Relaxed structures from a DFT study of interstitial Cu at the inversion domain boundary of the type IDB* on (10-10) in InN (P63mc)

They can include metastable forms and reference structures, such as a clean host or a free molecule. Learned potentials proposed many of the starting structures, and made any amorphous part.

A guest at one site (CuIn144N144, charge +1), relaxed in r2SCAN:
289
Lattice="10.6427 0 0 0 11.4441 0 0 0 36.9844" pbc="T T T"
In 3.573 -0.001 0.935
In 0.011 5.715 0.939
In 3.559 5.717 0.932
In 7.104 5.722 0.938
N 0.017 9.269 0.949
N 3.564 9.274 0.943
N 7.107 9.272 0.949
In 0.017 11.439 0.944
In 7.114 11.442 0.946
N 0.01 3.546 0.96
N 3.567 3.548 0.96
N 7.106 3.553 0.955
In 1.795 8.573 1.949
N 1.797 0.684 1.962
N 5.342 0.69 1.974
N 8.889 0.683 1.982
In 1.79 2.851 1.959
In 5.341 2.858 1.98
In 8.874 2.851 1.964
N 1.787 6.403 1.97
N 5.327 6.411 1.965
N 8.881 6.407 1.969
In 5.332 8.582 1.958
In 8.882 8.578 1.95
In 5.349 0.014 4.016
In 8.901 0.003 4.026
N 1.789 3.53 4.027
N 5.351 3.538 4.046
N 8.874 3.526 4.03
In 1.8 5.698 4.001
In 5.314 5.706 3.994
In 8.868 5.692 3.995
N 1.8 9.252 4.012
N 5.325 9.286 4.012
N 8.893 9.276 4.008
In 1.824 11.425 3.991
N 3.576 0.68 5.049
In 0.015 2.831 5.007
In 3.567 2.843 5.042
N 0.006 6.366 5.017
N 7.098 6.448 4.977
In 0.019 8.525 4.965
In 3.57 8.567 5.033
In 7.107 8.608 4.991
N 0.058 0.636 5.053
N 7.124 0.689 5.065
In 7.124 2.863 5.104
N 3.556 6.395 5.059
In 6.941 5.892 7.014
In 0.195 11.191 7.046
In 3.602 0.017 7.106
N 3.516 3.532 7.101
N 10.572 3.553 7.118
N 6.989 3.711 7.103
In 3.53 5.693 7.109
In 0.031 5.787 7.066
N 0.037 9.064 7.068
N 7.093 9.217 7.079
N 3.547 9.295 7.079
In 7.118 11.42 7.101
Cu 9.643 1.925 7.464
N 8.973 0.303 8.097
N 1.823 0.646 8.112
N 5.372 0.684 8.113
In 1.751 2.872 8.113
In 5.3 2.895 8.116
N 1.77 6.344 8.137
N 5.244 6.459 8.132
In 1.838 8.542 8.116
In 5.3 8.652 8.12
In 8.866 8.691 8.127
N 8.818 6.15 8.184
In 8.647 3.903 8.449
In 8.875 0.754 10.196
In 1.775 0.668 10.279
In 5.325 0.68 10.283
N 1.748 2.879 10.268
N 5.303 2.887 10.276
N 8.814 2.959 10.335
In 1.76 6.386 10.307
In 5.302 6.425 10.294
N 1.772 8.597 10.266
N 5.327 8.634 10.274
N 8.868 8.625 10.252
In 8.853 6.472 10.381
N 3.55 0.006 11.278
N 7.129 0.049 11.255
N 10.618 0.042 11.258
In 0.002 3.564 11.311
In 3.525 3.558 11.269
N 3.539 5.725 11.288
N 7.067 5.741 11.298
N 10.629 5.729 11.301
In 0.006 9.322 11.256
In 3.543 9.287 11.274
In 7.093 9.331 11.268
In 7.021 3.573 11.361
In 3.544 0.712 13.335
In 7.099 0.707 13.333
In 10.634 0.708 13.329
N 3.535 2.88 13.322
N 10.631 2.876 13.343
In 3.538 6.431 13.344
N 3.542 8.598 13.319
N 7.095 8.616 13.306
N 10.636 8.613 13.299
N 7.074 2.872 13.375
In 7.076 6.449 13.359
In 10.639 6.445 13.357
N 1.767 0.016 14.337
N 5.32 0.016 14.337
N 8.867 0.016 14.346
N 8.858 5.745 14.347
In 1.768 9.29 14.346
In 5.315 9.291 14.347
In 8.867 9.293 14.349
In 1.767 3.565 14.363
In 5.294 3.567 14.378
In 8.861 3.574 14.369
N 1.766 5.736 14.352
N 5.308 5.738 14.356
In 1.768 0.702 16.398
In 5.318 0.701 16.399
In 8.865 0.705 16.402
N 1.768 2.871 16.399
N 5.31 2.87 16.41
N 8.863 2.875 16.403
In 1.769 6.427 16.409
In 5.313 6.428 16.412
In 8.862 6.427 16.409
N 1.768 8.596 16.386
N 5.318 8.597 16.387
N 8.866 8.596 16.387
N 3.543 0.009 17.411
N 7.091 0.011 17.413
N 10.639 0.01 17.413
In 3.538 3.561 17.434
In 7.088 3.562 17.429
In 10.638 3.562 17.429
N 3.54 5.732 17.42
N 7.089 5.732 17.417
N 10.637 5.732 17.417
In 3.543 9.284 17.418
In 7.092 9.286 17.419
In 10.639 9.285 17.42
In 3.545 0.696 19.467
In 7.092 0.697 19.468
In 10.641 0.697 19.469
N 3.543 2.866 19.471
N 7.092 2.867 19.467
N 10.64 2.867 19.467
In 3.544 6.421 19.474
In 7.092 6.42 19.472
In 10.64 6.42 19.472
N 3.545 8.59 19.459
N 7.093 8.59 19.459
N 10.64 8.59 19.46
N 1.772 0.005 20.483
N 5.319 0.005 20.482
N 8.867 0.006 20.483
In 1.77 3.558 20.494
In 5.318 3.558 20.493
In 8.866 3.558 20.492
N 1.77 5.728 20.486
N 5.318 5.727 20.486
N 8.866 5.728 20.485
In 1.772 9.28 20.487
In 5.319 9.28 20.486
In 8.867 9.28 20.487
In 1.774 0.693 22.537
In 5.321 0.693 22.536
In 8.869 0.693 22.537
N 1.773 2.863 22.536
N 5.321 2.863 22.535
N 8.869 2.863 22.534
In 1.773 6.416 22.539
In 5.321 6.416 22.539
In 8.869 6.416 22.539
N 1.774 8.586 22.53
N 5.322 8.586 22.529
N 8.869 8.586 22.53
In 0 9.281 23.547
In 3.548 9.281 23.547
In 7.095 9.281 23.547
N 0 0.003 23.552
N 3.548 0.003 23.552
N 7.095 0.003 23.552
In 0 3.559 23.551
In 3.548 3.559 23.551
In 7.095 3.559 23.551
N -0.001 5.726 23.554
N 3.547 5.726 23.554
N 7.095 5.726 23.554
In 0.003 0.69 25.609
In 3.55 0.69 25.609
In 7.098 0.69 25.609
N 0.003 2.854 25.597
N 3.55 2.854 25.597
N 7.098 2.854 25.597
In 0.002 6.412 25.611
In 3.55 6.412 25.611
In 7.098 6.412 25.611
N 0.003 8.576 25.594
N 3.55 8.576 25.594
N 7.098 8.576 25.594
N 1.776 0.014 26.597
N 5.324 0.014 26.597
N 8.872 0.014 26.597
In 1.776 3.53 26.595
In 5.324 3.53 26.595
In 8.872 3.53 26.595
N 1.776 5.736 26.598
N 5.324 5.736 26.598
N 8.871 5.736 26.598
In 1.777 9.253 26.592
In 5.324 9.253 26.592
In 8.872 9.252 26.592
In 1.78 0.035 28.756
In 5.328 0.035 28.756
In 8.876 0.035 28.755
N 1.78 3.55 28.755
N 5.328 3.55 28.755
N 8.876 3.55 28.755
In 1.78 5.757 28.757
In 5.328 5.757 28.757
In 8.875 5.757 28.756
N 1.78 9.272 28.753
N 5.328 9.272 28.753
N 8.876 9.272 28.752
In 0.007 2.874 29.741
In 3.554 2.874 29.741
In 7.102 2.874 29.74
In 0.007 8.596 29.738
In 3.554 8.596 29.738
In 7.102 8.596 29.738
N 0.007 0.71 29.757
N 3.554 0.71 29.757
N 7.102 0.71 29.756
N 0.006 6.432 29.756
N 3.554 6.432 29.756
N 7.102 6.432 29.756
In 0.009 0.004 31.801
In 3.557 0.004 31.801
In 7.105 0.004 31.799
N 0.009 3.559 31.801
N 3.556 3.559 31.801
N 7.105 3.559 31.8
In 0.008 5.725 31.8
In 3.556 5.726 31.799
In 7.104 5.726 31.799
N 0.009 9.282 31.797
N 3.557 9.282 31.797
N 7.105 9.282 31.797
N 1.783 0.699 32.82
N 5.332 0.699 32.818
N 8.879 0.699 32.821
In 1.783 2.869 32.815
In 5.331 2.869 32.812
In 8.878 2.869 32.814
N 1.782 6.421 32.818
N 5.33 6.421 32.817
N 8.878 6.421 32.82
In 1.783 8.591 32.809
In 5.331 8.591 32.808
In 8.878 8.591 32.81
In 1.786 0.004 34.861
In 5.337 0.004 34.859
In 8.882 0.003 34.861
N 1.786 3.554 34.873
N 5.333 3.556 34.869
N 8.88 3.555 34.871
In 1.783 5.724 34.857
In 5.333 5.725 34.857
In 8.88 5.724 34.86
N 1.785 9.278 34.864
N 5.334 9.279 34.863
N 8.881 9.278 34.866
N 0.013 0.692 35.891
N 3.563 0.694 35.884
N 7.109 0.693 35.892
In 0.011 2.862 35.884
In 3.562 2.863 35.884
In 7.106 2.863 35.883
N 0.011 6.414 35.888
N 3.558 6.415 35.882
N 7.105 6.417 35.886
In 0.013 8.584 35.876
In 3.561 8.585 35.872
In 7.106 8.586 35.876

A guest at one site (CuIn144N144, charge +1), relaxed in r2SCAN:
289
Lattice="10.6427 0 0 0 11.4441 0 0 0 36.9844" pbc="T T T"
In 0.001 5.781 0.946
In 3.553 5.776 0.942
In 7.093 5.776 0.942
In 0.001 0.057 0.959
In 3.547 0.057 0.958
In 7.098 0.057 0.958
N 0.001 3.611 0.974
N 3.542 3.605 0.976
N 7.103 3.605 0.976
N 0.001 9.331 0.96
N 3.55 9.332 0.956
N 7.095 9.332 0.956
N 5.323 0.746 1.986
N 1.773 0.752 1.993
N 8.872 0.752 1.993
In 1.768 2.919 1.997
In 5.323 2.914 1.979
In 8.878 2.919 1.996
N 1.78 6.474 1.964
N 5.323 6.468 1.974
N 8.865 6.474 1.964
In 1.778 8.646 1.969
In 5.323 8.638 1.97
In 8.867 8.646 1.969
In 1.775 0.079 4.037
In 5.323 0.051 4.023
In 8.871 0.078 4.037
N 5.322 3.61 4.036
In 1.797 5.781 3.994
In 5.323 5.78 4.014
In 8.849 5.781 3.994
N 5.323 9.326 4.027
N 1.785 9.351 4.025
N 8.861 9.351 4.025
N 1.763 3.611 4.072
N 8.882 3.611 4.072
In 3.557 2.907 5.049
In 7.088 2.907 5.049
N 0.001 6.504 4.956
N 3.551 6.464 5.045
N 7.095 6.464 5.045
In 3.55 8.632 5.037
In 7.095 8.632 5.037
In 0.001 8.674 5.006
N 3.554 0.744 5.061
N 7.091 0.744 5.061
N 0.001 0.782 5.087
In 0.001 2.948 5.116
In 0.002 5.933 6.978
In 0.001 0.031 7.112
In 3.568 0.035 7.101
In 7.077 0.034 7.101
N 3.555 3.597 7.11
N 7.09 3.597 7.109
In 3.55 5.764 7.09
In 7.096 5.764 7.091
N 0.001 9.313 7.086
N 3.564 9.322 7.094
N 7.082 9.322 7.094
N 0.001 3.704 7.287
N 1.783 0.672 8.115
N 5.323 0.719 8.115
N 8.863 0.671 8.115
In 1.838 2.854 8.124
In 5.322 2.922 8.119
In 8.806 2.853 8.123
N 5.323 6.416 8.097
N 1.783 6.478 8.066
N 8.864 6.477 8.067
In 5.323 8.623 8.101
In 1.787 8.68 8.094
In 8.858 8.679 8.094
Cu 10.638 4.647 9.187
In 1.787 0.615 10.281
In 8.859 0.615 10.281
In 5.323 0.672 10.274
N 1.783 2.816 10.309
N 8.864 2.817 10.308
N 5.323 2.878 10.278
In 1.838 6.44 10.251
In 5.322 6.372 10.256
In 8.806 6.442 10.252
N 1.783 8.622 10.26
N 5.323 8.576 10.26
N 8.863 8.623 10.26
N 0.001 5.591 11.088
In 3.55 3.53 11.285
In 7.096 3.53 11.284
N 3.555 5.697 11.265
N 7.09 5.697 11.266
In 0.001 9.263 11.263
In 3.568 9.26 11.273
In 7.077 9.26 11.274
N 0.001 11.425 11.289
N 3.564 11.416 11.281
N 7.082 11.417 11.281
In 0.002 3.362 11.397
In 3.551 0.662 13.338
In 7.095 0.662 13.338
N 3.551 2.83 13.33
N 7.095 2.83 13.33
In 0.001 6.347 13.259
In 3.557 6.387 13.326
In 7.088 6.387 13.326
N 0.001 8.513 13.288
N 3.554 8.55 13.314
N 7.091 8.55 13.314
In 0.001 0.62 13.369
N 0.001 2.791 13.419
N 1.763 5.683 14.303
N 5.322 5.685 14.339
N 8.882 5.683 14.303
In 1.775 9.216 14.338
In 8.871 9.216 14.338
N 5.323 11.413 14.348
In 1.797 3.513 14.381
In 5.323 3.514 14.361
In 8.849 3.513 14.381
In 5.323 9.243 14.352
N 1.785 11.387 14.35
N 8.861 11.387 14.35
In 1.778 0.649 16.405
In 8.867 0.649 16.405
In 5.323 0.656 16.405
N 1.78 2.82 16.411
N 5.323 2.826 16.401
N 8.865 2.82 16.411
In 1.768 6.375 16.378
In 5.323 6.38 16.396
In 8.878 6.375 16.378
N 1.773 8.543 16.382
N 5.323 8.548 16.389
N 8.872 8.543 16.382
In 0.001 3.513 17.429
In 3.553 3.519 17.433
In 7.093 3.519 17.433
N 0.001 5.684 17.401
N 3.542 5.69 17.399
N 7.103 5.69 17.399
In 0.001 9.237 17.416
In 3.547 9.237 17.416
In 7.098 9.237 17.416
N 0.001 11.407 17.415
N 3.55 11.407 17.419
N 7.095 11.407 17.419
In 0.001 0.66 19.47
In 3.549 0.661 19.472
In 7.096 0.661 19.472
N 0.001 2.83 19.469
N 3.55 2.831 19.472
N 7.095 2.831 19.472
In 0.001 6.383 19.459
In 3.546 6.384 19.459
In 7.099 6.384 19.459
N 0.001 8.553 19.458
N 3.548 8.553 19.459
N 7.098 8.553 19.459
In 1.775 3.527 20.493
In 5.323 3.528 20.496
In 8.871 3.527 20.493
N 1.774 5.697 20.479
N 5.323 5.698 20.475
N 8.871 5.697 20.479
In 1.775 9.248 20.487
In 5.323 9.247 20.485
In 8.871 9.248 20.487
N 1.775 11.417 20.486
N 5.323 11.417 20.487
N 8.871 11.417 20.486
In 1.775 0.671 22.539
In 5.323 0.671 22.539
In 8.87 0.671 22.539
N 1.775 2.842 22.538
N 5.323 2.842 22.539
N 8.87 2.842 22.538
In 1.775 6.394 22.533
In 5.323 6.394 22.531
In 8.871 6.394 22.533
N 1.775 8.564 22.532
N 5.323 8.564 22.531
N 8.87 8.564 22.532
In 3.549 9.263 23.55
In 7.096 9.263 23.55
In 0.001 3.542 23.554
In 3.549 3.543 23.554
In 7.097 3.543 23.554
N 0.001 5.709 23.552
N 3.549 5.71 23.551
N 7.096 5.71 23.551
In 0.001 9.264 23.551
N 0.001 11.43 23.556
N 3.549 11.43 23.556
N 7.097 11.43 23.556
In 0.001 0.683 25.612
In 3.549 0.683 25.612
In 7.096 0.683 25.612
N 0.001 2.848 25.603
N 3.549 2.848 25.603
N 7.096 2.848 25.603
In 0.001 6.405 25.609
In 3.549 6.405 25.608
In 7.096 6.405 25.608
N 0.001 8.57 25.6
N 3.549 8.57 25.599
N 7.096 8.57 25.599
N 1.775 0.012 26.6
N 5.323 0.012 26.6
N 8.87 0.012 26.6
In 1.775 3.527 26.602
In 5.323 3.527 26.602
In 8.87 3.527 26.602
N 1.775 5.733 26.597
N 5.323 5.733 26.597
N 8.87 5.733 26.597
In 1.775 9.25 26.599
In 5.323 9.25 26.599
In 8.87 9.25 26.599
In 1.775 0.044 28.76
In 5.323 0.044 28.76
In 8.87 0.044 28.76
N 1.775 3.561 28.762
N 5.323 3.561 28.762
N 8.87 3.561 28.762
In 1.775 5.767 28.758
In 5.323 5.767 28.758
In 8.87 5.767 28.758
N 1.775 9.283 28.759
N 5.323 9.283 28.759
N 8.87 9.283 28.759
In 0.001 8.611 29.747
In 3.549 8.611 29.748
In 7.096 8.611 29.748
N 0.001 0.725 29.759
N 3.549 0.725 29.76
N 7.096 0.725 29.76
In 0.001 2.889 29.75
In 3.549 2.889 29.751
In 7.096 2.889 29.751
N 0.001 6.447 29.756
N 3.549 6.447 29.757
N 7.096 6.447 29.757
In 0.001 0.031 31.809
In 3.549 0.031 31.809
In 7.096 0.031 31.809
N 0.001 3.585 31.807
N 3.549 3.585 31.809
N 7.096 3.585 31.809
In 0.001 5.752 31.805
In 3.549 5.752 31.805
In 7.097 5.752 31.805
N 0.001 9.308 31.803
N 3.549 9.308 31.804
N 7.097 9.308 31.804
N 1.775 0.73 32.827
N 5.323 0.73 32.828
N 8.87 0.73 32.827
In 1.775 2.901 32.826
In 5.323 2.901 32.828
In 8.871 2.901 32.826
N 1.775 6.452 32.822
N 5.323 6.452 32.82
N 8.87 6.452 32.822
In 1.775 8.623 32.82
In 5.323 8.623 32.82
In 8.87 8.623 32.82
In 1.775 0.047 34.873
In 5.323 0.047 34.874
In 8.871 0.047 34.873
N 1.774 3.598 34.88
N 5.323 3.596 34.885
N 8.871 3.598 34.88
In 1.775 5.768 34.866
In 5.323 5.766 34.863
In 8.871 5.768 34.866
N 1.775 9.321 34.873
N 5.323 9.321 34.872
N 8.871 9.321 34.873
N 0.001 0.742 35.902
N 3.548 0.741 35.901
N 7.098 0.741 35.901
In 0.001 2.912 35.9
In 3.546 2.91 35.9
In 7.099 2.91 35.9
N 0.001 6.464 35.89
N 3.55 6.463 35.888
N 7.095 6.463 35.888
In 0.001 8.634 35.889
In 3.549 8.634 35.888
In 7.096 8.634 35.888

A guest at one site (CuIn144N144, charge +1), relaxed in r2SCAN:
289
Lattice="10.6427 0 0 0 11.4441 0 0 0 36.9844" pbc="T T T"
In 0 0.018 0.959
In 3.548 0.018 0.96
In 7.095 0.018 0.96
N 0 3.57 0.962
N 3.548 3.57 0.963
N 7.095 3.57 0.963
In 0 5.74 0.96
In 3.548 5.74 0.96
In 7.095 5.74 0.96
N 0 9.292 0.963
N 3.548 9.292 0.964
N 7.096 9.292 0.964
N 1.774 0.708 1.984
N 5.322 0.708 1.985
N 8.87 0.708 1.984
In 1.774 2.878 1.978
In 5.322 2.878 1.979
In 8.87 2.878 1.978
N 1.774 6.43 1.985
N 5.322 6.43 1.986
N 8.869 6.43 1.985
In 1.774 8.6 1.979
In 5.322 8.6 1.979
In 8.87 8.6 1.979
In 1.773 0.016 4.027
In 5.322 0.017 4.028
In 8.87 0.016 4.027
N 1.772 3.569 4.031
N 5.322 3.568 4.033
N 8.871 3.569 4.031
In 1.773 5.739 4.028
In 5.322 5.739 4.029
In 8.87 5.739 4.028
N 1.773 9.29 4.032
N 5.322 9.29 4.033
N 8.87 9.29 4.032
In 0 2.871 5.039
In 3.546 2.871 5.036
In 7.098 2.871 5.036
In 0 8.594 5.041
In 3.547 8.593 5.039
In 7.096 8.593 5.039
N 0 0.704 5.056
N 3.547 0.705 5.053
N 7.096 0.705 5.053
N 0 6.427 5.056
N 3.547 6.426 5.055
N 7.096 6.426 5.055
In 0 0.014 7.103
In 3.546 0.013 7.098
In 7.097 0.013 7.098
N 0 3.574 7.096
N 3.544 3.574 7.094
N 7.099 3.574 7.094
In 0 5.737 7.103
In 3.547 5.738 7.102
In 7.096 5.738 7.102
N 0 9.294 7.099
N 3.545 9.294 7.095
N 7.098 9.294 7.095
N 1.775 0.692 8.099
N 5.322 0.684 8.094
N 8.869 0.692 8.099
In 1.772 2.897 8.085
In 5.322 2.889 8.066
In 8.871 2.897 8.085
N 1.773 6.408 8.105
N 5.322 6.414 8.097
N 8.87 6.408 8.105
In 1.774 8.614 8.087
In 5.322 8.621 8.082
In 8.869 8.614 8.087
In 1.78 0.671 10.247
In 5.322 0.671 10.245
In 8.863 0.671 10.248
N 5.322 2.878 10.231
In 5.322 6.402 10.246
N 1.771 2.879 10.262
N 8.872 2.879 10.262
In 1.774 6.393 10.257
In 8.869 6.393 10.257
N 1.776 8.598 10.258
N 5.322 8.607 10.251
N 8.867 8.598 10.258
In 0 3.552 11.238
In 3.56 3.563 11.208
In 7.083 3.563 11.208
In 0 9.272 11.23
In 3.55 9.287 11.233
In 7.093 9.287 11.233
N 0 11.439 11.244
N 3.55 0.006 11.261
N 7.093 0.006 11.261
N 0 5.713 11.276
N 3.551 5.726 11.265
N 7.092 5.726 11.265
In 0 0.642 13.28
In 3.55 0.697 13.305
In 7.094 0.697 13.305
N 0 2.876 13.347
N 3.584 2.867 13.27
N 7.059 2.867 13.27
In 0 6.456 13.302
In 3.574 6.469 13.293
In 7.069 6.469 13.293
N 0 8.615 13.304
N 3.558 8.621 13.301
N 7.085 8.621 13.301
N 1.783 0.001 14.333
N 5.322 0.026 14.339
N 8.86 0.001 14.333
In 5.322 3.571 14.326
In 1.899 3.678 14.25
In 8.744 3.678 14.25
N 5.322 5.739 14.334
N 1.789 5.803 14.329
N 8.854 5.804 14.329
In 1.781 9.274 14.329
In 5.322 9.302 14.338
In 8.863 9.274 14.329
Cu 0 2.399 15.37
In 1.802 0.641 16.408
In 8.841 0.641 16.407
In 5.322 0.707 16.386
N 1.746 2.881 16.367
N 5.322 2.879 16.377
N 8.898 2.881 16.367
In 1.784 6.45 16.396
In 5.322 6.422 16.387
In 8.859 6.45 16.396
N 1.778 8.613 16.389
N 5.322 8.591 16.383
N 8.865 8.613 16.389
N 0 0.002 17.428
N 3.566 0.008 17.427
N 7.077 0.008 17.427
In 3.551 3.56 17.419
In 7.093 3.56 17.419
N 3.544 5.726 17.41
N 7.099 5.726 17.41
N 0 5.803 17.435
In 0 9.273 17.427
In 3.558 9.278 17.425
In 7.085 9.278 17.425
In 0 3.678 17.575
In 0 0.692 19.481
In 3.551 0.701 19.482
In 7.092 0.701 19.482
N 0 2.866 19.524
N 3.543 2.873 19.457
N 7.101 2.873 19.457
In 3.548 6.421 19.471
In 7.095 6.421 19.471
In 0 6.46 19.511
N 0 8.616 19.478
N 3.548 8.591 19.465
N 7.095 8.591 19.465
N 1.777 0.016 20.494
N 5.322 0.008 20.493
N 8.866 0.016 20.494
In 1.79 3.565 20.527
In 5.322 3.561 20.493
In 8.853 3.565 20.527
N 1.776 5.733 20.493
N 5.322 5.729 20.484
N 8.867 5.733 20.493
In 1.782 9.291 20.503
In 5.322 9.281 20.498
In 8.862 9.291 20.503
N 5.322 2.867 22.532
In 5.322 6.417 22.546
N 1.776 8.591 22.54
N 5.322 8.588 22.537
N 8.868 8.591 22.54
In 1.775 0.695 22.556
In 5.322 0.695 22.552
In 8.868 0.695 22.556
N 1.778 2.865 22.554
N 8.865 2.865 22.554
In 1.777 6.421 22.555
In 8.866 6.421 22.555
N 0 0.005 23.562
N 3.549 0.005 23.563
N 7.094 0.005 23.563
In 0 3.563 23.57
In 3.554 3.561 23.57
In 7.089 3.561 23.57
N 0 5.729 23.56
N 3.551 5.727 23.561
N 7.093 5.727 23.561
In 0 9.283 23.563
In 3.55 9.282 23.565
In 7.093 9.282 23.565
In 0 0.689 25.627
In 3.549 0.689 25.628
In 7.095 0.689 25.628
N 0 2.854 25.607
N 3.55 2.853 25.608
N 7.093 2.853 25.608
In 0 6.412 25.626
In 3.549 6.412 25.627
In 7.094 6.412 25.627
N 0 8.576 25.603
N 3.548 8.576 25.605
N 7.095 8.576 25.605
N 1.774 0.013 26.608
N 5.322 0.012 26.609
N 8.869 0.013 26.608
In 1.775 3.528 26.611
In 5.322 3.528 26.615
In 8.869 3.528 26.611
N 1.774 5.735 26.607
N 5.322 5.735 26.609
N 8.869 5.735 26.607
In 1.774 9.251 26.609
In 5.322 9.25 26.611
In 8.869 9.251 26.609
In 1.774 0.034 28.773
In 5.322 0.034 28.774
In 8.869 0.034 28.773
N 1.774 3.551 28.765
N 5.322 3.552 28.768
N 8.869 3.551 28.765
In 1.774 5.757 28.772
In 5.322 5.758 28.775
In 8.869 5.757 28.772
N 1.774 9.272 28.764
N 5.322 9.272 28.765
N 8.869 9.272 28.764
N 0 0.712 29.766
N 3.548 0.712 29.767
N 7.096 0.712 29.767
In 0 2.876 29.757
In 3.547 2.876 29.759
In 7.096 2.876 29.759
N 0 6.434 29.766
N 3.547 6.434 29.767
N 7.096 6.434 29.767
In 0 8.598 29.757
In 3.548 8.598 29.758
In 7.096 8.598 29.758
In 0 0.011 31.818
In 3.548 0.011 31.818
In 7.096 0.011 31.818
N 0 3.566 31.809
N 3.548 3.566 31.81
N 7.096 3.566 31.81
In 0 5.733 31.818
In 3.548 5.733 31.819
In 7.096 5.733 31.819
N 0 9.288 31.809
N 3.548 9.288 31.809
N 7.096 9.288 31.809
N 1.774 0.708 32.83
N 5.322 0.708 32.83
N 8.869 0.708 32.83
In 1.774 2.878 32.83
In 5.322 2.878 32.83
In 8.869 2.878 32.83
N 1.774 6.43 32.83
N 5.322 6.43 32.831
N 8.869 6.43 32.83
In 1.774 8.6 32.83
In 5.322 8.6 32.83
In 8.869 8.6 32.83
In 1.774 0.017 34.878
In 5.322 0.017 34.879
In 8.869 0.017 34.878
N 1.774 3.569 34.878
N 5.322 3.569 34.879
N 8.869 3.569 34.878
In 1.774 5.739 34.879
In 5.322 5.739 34.879
In 8.869 5.739 34.879
N 1.774 9.291 34.878
N 5.322 9.291 34.878
N 8.869 9.291 34.878
N 0 0.709 35.899
N 3.548 0.709 35.9
N 7.095 0.709 35.9
In 0 2.879 35.897
In 3.548 2.879 35.898
In 7.095 2.879 35.898
N 0 6.431 35.9
N 3.548 6.431 35.9
N 7.095 6.431 35.9
In 0 8.601 35.897
In 3.548 8.601 35.898
In 7.095 8.601 35.898
